Relaxed structures: P42/nmc ZrO2(001) on I4/mcm Ba3TiS5(001)

5 cells of ZrO2(001) on 1 of Ba3TiS5(001), with [120] along [100]; the film is strained by +4.8% and +4.8% in the plane and −1.6% along its normal. The learned potential PET-MAD placed the film on the substrate, for up to three pairs of terminations. DFT then relaxed up to 6 Å on each side of the interface, with the rest of the substrate held and the rest of the film rigid, and the same atoms of each slab alone.

The interface (18 Ba, 70 O, 30 S, 6 Ti and 35 Zr atoms), relaxed in r2SCAN+rVV10:
159
Lattice="8.4275 0 0 0 8.4275 0 0 0 53.76" pbc="T T F"
S 3.976 4.101 6.571
Ba 3.47 6.873 6.847
Ba 1.348 3.05 6.959
S 2.66 0.915 8.711
S 1.265 5.568 8.752
S 7.304 2.8 8.898
S 5.559 7.115 8.962
Ti 0.041 4.239 10.139
Ti 4.16 8.4 10.145
Ba 4.325 4.189 10.162
Ba 8.389 0.002 10.451
S 5.363 1.309 11.504
S 1.359 3.022 11.505
S 7.19 5.414 11.575
S 2.994 7.146 11.585
S 0 0 13.639
Ba 2.854 1.36 13.639
Ba 7.067 2.854 13.639
S 4.214 4.214 13.639
Ba 1.36 5.574 13.639
Ba 5.574 7.067 13.639
S 5.47 1.257 15.747
S 1.257 2.957 15.747
S 7.171 5.47 15.747
S 2.957 7.171 15.747
Ba 0 0 17.106
Ti 4.214 0 17.106
Ti 0 4.214 17.106
Ba 4.214 4.214 17.106
S 2.957 1.257 18.466
S 7.171 2.957 18.466
S 1.257 5.47 18.466
S 5.47 7.171 18.466
S 0 0 20.573
Ba 5.574 1.36 20.573
Ba 1.36 2.854 20.573
S 4.214 4.214 20.573
Ba 7.067 5.574 20.573
Ba 2.854 7.067 20.573
S 2.977 1.253 22.629
S 1.277 5.419 22.649
S 7.217 2.968 22.691
S 5.42 7.172 22.676
Ba 4.256 4.165 23.814
Ba 8.382 8.404 23.759
Ti 4.187 0.022 24.075
Ti 0.056 4.206 24.119
S 5.438 1.355 25.333
S 7.271 5.621 25.341
S 2.737 7.284 25.387
S 1.442 3.012 25.465
Ba 1.226 5.575 27.415
Ba 3.192 1.093 27.544
S 3.463 4.033 28.779
O 2.443 7.274 29.303
O 6.655 3.343 29.545
O 8.175 6.479 29.483
O 4.863 0.365 29.575
O 1.432 1.447 29.667
Zr 0.782 8.04 30.4
Zr 7.271 4.961 30.497
Zr 5.815 1.843 30.587
Zr 2.195 3.02 30.589
Zr 4.009 7.247 30.601
O 7.428 0.735 31.217
O 0.578 4.113 31.248
O 5.644 5.979 31.194
O 4.033 2.499 31.473
O 2.419 7.978 31.724
O 3.259 5.416 32.102
O 5.005 0.127 32.211
O 6.583 3.565 32.187
O 0.046 6.9 32.156
O 1.656 2.035 32.416
Zr 4.922 4.657 33.012
Zr 6.793 7.967 33.028
Zr 3.366 1.215 33.146
Zr 8.386 2.987 33.091
Zr 1.755 6.363 33.172
O 7.811 1.129 33.923
O 6.112 6.126 33.904
O 4.476 2.805 34.013
O 1.079 4.514 33.969
O 2.911 7.784 34.148
O 3.946 5.154 34.84
O 5.764 0.038 34.867
O 2.348 1.739 34.919
O 7.402 3.45 34.894
O 0.598 6.865 34.877
Zr 6.851 1.608 35.806
Zr 3.48 3.294 35.806
Zr 0.109 4.979 35.806
Zr 5.166 6.665 35.806
Zr 1.795 8.35 35.806
O 0.11 0.77 36.788
O 5.166 2.456 36.788
O 1.795 4.141 36.788
O 6.852 5.827 36.788
O 3.481 7.512 36.788
O 2.637 1.613 37.382
O 7.694 3.299 37.382
O 4.323 4.984 37.382
O 0.952 6.67 37.382
O 6.008 8.355 37.382
Zr 4.322 0.765 38.365
Zr 0.951 2.45 38.365
Zr 6.008 4.136 38.365
Zr 2.637 5.821 38.365
Zr 7.693 7.507 38.365
O 0.105 0.767 39.348
O 5.162 2.453 39.348
O 1.791 4.138 39.348
O 6.847 5.824 39.348
O 3.476 7.509 39.348
O 2.635 1.609 39.94
O 7.691 3.295 39.94
O 4.32 4.98 39.94
O 0.949 6.666 39.94
O 6.005 8.351 39.94
Zr 6.851 1.608 40.924
Zr 3.48 3.294 40.924
Zr 0.109 4.979 40.924
Zr 5.166 6.665 40.924
Zr 1.795 8.35 40.924
O 8.378 0.455 41.822
O 5.007 2.14 41.822
O 1.636 3.826 41.822
O 6.693 5.511 41.822
O 3.322 7.197 41.822
O 2.258 0.882 42.796
O 7.315 2.568 42.796
O 3.944 4.253 42.796
O 0.573 5.939 42.796
O 5.629 7.624 42.796
Zr 0.479 1.471 43.648
Zr 5.535 3.156 43.648
Zr 2.164 4.842 43.648
Zr 7.221 6.527 43.648
Zr 3.85 8.213 43.648
O 4.457 1.625 44.442
O 1.086 3.311 44.442
O 6.143 4.997 44.442
O 2.772 6.682 44.442
O 7.828 8.367 44.442
O 1.36 1.057 45.608
O 6.416 2.742 45.608
O 3.046 4.428 45.608
O 8.102 6.113 45.608
O 4.731 7.799 45.608
Zr 5.307 1.189 46.37
Zr 1.936 2.874 46.37
Zr 6.992 4.56 46.37
Zr 3.622 6.245 46.37
Zr 0.251 7.931 46.37
O 7.074 0.307 47.176
O 3.703 1.993 47.176
O 0.332 3.678 47.176
O 5.388 5.364 47.176
O 2.017 7.049 47.176

The strained slab of P42/nmc ZrO2(001) alone (70 O and 35 Zr atoms), relaxed in r2SCAN+rVV10:
105
Lattice="8.4275 0 0 0 8.4275 0 0 0 30.72" pbc="T T F"
O 5.586 1.368 6.561
O 2.215 3.054 6.56
O 7.272 4.74 6.559
O 3.901 6.425 6.56
O 0.53 8.111 6.559
Zr 1.412 1.444 7.357
Zr 6.468 3.13 7.357
Zr 3.097 4.815 7.357
Zr 8.154 6.501 7.357
Zr 4.783 8.186 7.358
O 2.969 0.343 8.124
O 8.026 2.029 8.123
O 4.655 3.714 8.124
O 1.284 5.399 8.124
O 6.341 7.085 8.124
O 5.218 0.603 9.285
O 1.847 2.289 9.284
O 6.903 3.975 9.284
O 3.532 5.66 9.285
O 0.162 7.347 9.284
Zr 3.385 1.22 10.087
Zr 0.014 2.906 10.087
Zr 5.07 4.591 10.087
Zr 1.699 6.277 10.087
Zr 6.756 7.962 10.087
O 7.854 1.122 10.934
O 4.483 2.807 10.934
O 1.112 4.493 10.934
O 6.169 6.178 10.934
O 2.798 7.864 10.935
O 5.731 0.064 11.899
O 2.359 1.75 11.899
O 7.416 3.436 11.899
O 4.045 5.121 11.899
O 0.673 6.807 11.899
Zr 6.889 1.591 12.802
Zr 3.518 3.276 12.802
Zr 0.147 4.962 12.802
Zr 5.203 6.647 12.802
Zr 1.832 8.333 12.802
O 0.147 0.753 13.784
O 5.204 2.438 13.784
O 1.833 4.124 13.784
O 6.889 5.809 13.784
O 3.518 7.495 13.784
O 2.675 1.596 14.378
O 7.731 3.281 14.378
O 4.361 4.967 14.378
O 0.99 6.652 14.378
O 6.046 8.338 14.378
Zr 4.36 0.748 15.361
Zr 0.989 2.433 15.361
Zr 6.045 4.119 15.361
Zr 2.674 5.804 15.361
Zr 7.731 7.49 15.361
O 0.143 0.75 16.344
O 5.199 2.435 16.344
O 1.828 4.121 16.344
O 6.885 5.806 16.344
O 3.514 7.492 16.344
O 2.672 1.592 16.936
O 7.728 3.277 16.936
O 4.357 4.963 16.936
O 0.987 6.648 16.936
O 6.043 8.334 16.936
Zr 6.889 1.591 17.92
Zr 3.518 3.276 17.92
Zr 0.147 4.962 17.92
Zr 5.203 6.647 17.92
Zr 1.832 8.333 17.92
O 8.416 0.438 18.818
O 5.045 2.123 18.818
O 1.674 3.809 18.818
O 6.73 5.494 18.818
O 3.359 7.18 18.818
O 2.296 0.865 19.792
O 7.352 2.551 19.792
O 3.981 4.236 19.792
O 0.61 5.922 19.792
O 5.667 7.607 19.792
Zr 0.516 1.454 20.644
Zr 5.573 3.139 20.644
Zr 2.202 4.824 20.644
Zr 7.258 6.51 20.644
Zr 3.888 8.195 20.644
O 4.495 1.608 21.438
O 1.124 3.294 21.438
O 6.18 4.979 21.438
O 2.809 6.665 21.438
O 7.865 8.35 21.438
O 1.398 1.039 22.604
O 6.454 2.725 22.604
O 3.083 4.41 22.604
O 8.139 6.096 22.604
O 4.769 7.781 22.604
Zr 5.345 1.171 23.366
Zr 1.974 2.857 23.366
Zr 7.03 4.542 23.366
Zr 3.659 6.228 23.366
Zr 0.288 7.913 23.366
O 7.111 0.29 24.172
O 3.74 1.975 24.172
O 0.369 3.661 24.172
O 5.425 5.346 24.172
O 2.055 7.032 24.172
